Relaxed surfaces of Ti8CN7 (Fm-3m)

Miller indices refer to the conventional cell with roughly a = 8.5 Å. A slab's termination, or an adsorbate's site, needn't be the most stable one. Unless it was free, the lattice is the bulk crystal's, which may come from another functional.

A (100) slab (2 C, 14 N and 16 Ti atoms), relaxed in RPBE with the first 16 atoms held:
32
Lattice="6.0592 0 0 0 6.0592 0 0 0 21.1478" pbc="T T F"
N 1.508 1.508 6.074
N 4.552 1.508 6.074
N 1.508 4.552 6.074
N 4.552 4.552 6.074
Ti 3.03 3.03 6.228
Ti 0 0 6.263
Ti 3.03 0 6.259
Ti 0 3.03 6.259
N 0 0 8.263
N 3.03 0 8.263
Ti 1.53 1.53 8.263
Ti 4.529 1.53 8.263
N 0 3.03 8.263
C 3.03 3.03 8.263
Ti 1.53 4.529 8.263
Ti 4.529 4.529 8.263
Ti 3.03 0 10.331
Ti 0 3.03 10.331
Ti 0 0 10.355
N 1.515 1.515 10.43
N 4.544 1.515 10.43
Ti 3.03 3.03 10.35
N 1.515 4.544 10.43
N 4.544 4.544 10.43
Ti 1.508 1.508 12.411
Ti 4.551 1.508 12.411
Ti 1.508 4.551 12.411
Ti 4.551 4.551 12.411
N 3.03 0 12.529
N 0 3.03 12.529
C 0 0 12.634
N 3.03 3.03 12.615

A (100) slab (2 C, 14 N and 16 Ti atoms), relaxed in RPBE with the first 16 atoms held:
32
Lattice="6.0592 0 0 0 6.0592 0 0 0 21.1478" pbc="T T F"
C 0 0 6.004
N 3.03 3.03 6.038
N 3.03 0 6.094
N 0 3.03 6.094
Ti 1.508 1.508 6.225
Ti 4.552 1.508 6.225
Ti 1.508 4.552 6.225
Ti 4.552 4.552 6.225
Ti 0 0 8.221
Ti 3.03 0 8.242
N 1.515 1.515 8.242
N 4.544 1.515 8.242
Ti 0 3.03 8.242
N 1.515 4.544 8.242
N 4.544 4.544 8.242
Ti 3.03 3.03 8.263
Ti 1.533 1.533 10.323
Ti 4.526 1.533 10.323
Ti 1.533 4.526 10.323
Ti 4.526 4.526 10.323
N 0 0 10.419
N 3.03 0 10.401
N 0 3.03 10.401
C 3.03 3.03 10.404
Ti 0 0 12.377
Ti 3.03 0 12.374
Ti 0 3.03 12.374
Ti 3.03 3.03 12.411
N 1.509 1.509 12.561
N 4.551 1.509 12.561
N 1.509 4.551 12.561
N 4.551 4.551 12.561

A (100) slab with N added as an adsorbate (2 C, 15 N and 16 Ti atoms), relaxed in RPBE with the first 16 atoms held:
33
Lattice="6.0592 0 0 0 6.0592 0 0 0 21.1478" pbc="T T F"
N 1.508 1.508 6.074
N 4.552 1.508 6.074
N 1.508 4.552 6.074
N 4.552 4.552 6.074
Ti 3.03 3.03 6.228
Ti 0 0 6.263
Ti 3.03 0 6.259
Ti 0 3.03 6.259
N 0 0 8.263
N 3.03 0 8.263
Ti 1.53 1.53 8.263
Ti 4.529 1.53 8.263
N 0 3.03 8.263
C 3.03 3.03 8.263
Ti 1.53 4.529 8.263
Ti 4.529 4.529 8.263
Ti 0 3.057 10.349
Ti 0 6.015 10.345
Ti 3.03 6.033 10.34
N 1.513 1.507 10.42
N 4.546 1.507 10.42
Ti 3.03 3.057 10.359
N 1.521 4.55 10.446
N 4.539 4.55 10.446
Ti 1.527 1.564 12.391
Ti 4.533 1.564 12.391
N 0 2.957 12.425
N 3.03 0.004 12.548
Ti 1.526 4.545 12.529
Ti 4.533 4.545 12.529
N 3.03 3.046 12.618
C 0 0.117 12.898
N 0 5.16 13.771

A (100) slab with N added as an adsorbate (2 C, 15 N and 16 Ti atoms), relaxed in RPBE with the first 16 atoms held:
33
Lattice="6.0592 0 0 0 6.0592 0 0 0 21.1478" pbc="T T F"
N 1.508 1.508 6.074
N 4.552 1.508 6.074
N 1.508 4.552 6.074
N 4.552 4.552 6.074
Ti 3.03 3.03 6.228
Ti 0 0 6.263
Ti 3.03 0 6.259
Ti 0 3.03 6.259
N 0 0 8.263
N 3.03 0 8.263
Ti 1.53 1.53 8.263
Ti 4.529 1.53 8.263
N 0 3.03 8.263
C 3.03 3.03 8.263
Ti 1.53 4.529 8.263
Ti 4.529 4.529 8.263
Ti 3.043 3.016 10.324
Ti 3.04 0.014 10.358
N 1.52 1.518 10.441
N 4.542 1.517 10.44
Ti 6.045 3.019 10.358
N 1.52 4.539 10.424
N 4.541 4.539 10.441
Ti 6.038 0.022 10.488
Ti 1.582 4.477 12.38
Ti 1.537 1.547 12.455
Ti 4.544 1.515 12.525
Ti 4.512 4.522 12.455
C 0.02 6.039 12.521
N 0.02 3.049 12.557
N 3.047 3.013 12.581
N 3.01 6.04 12.557
N 5.753 0.306 13.764
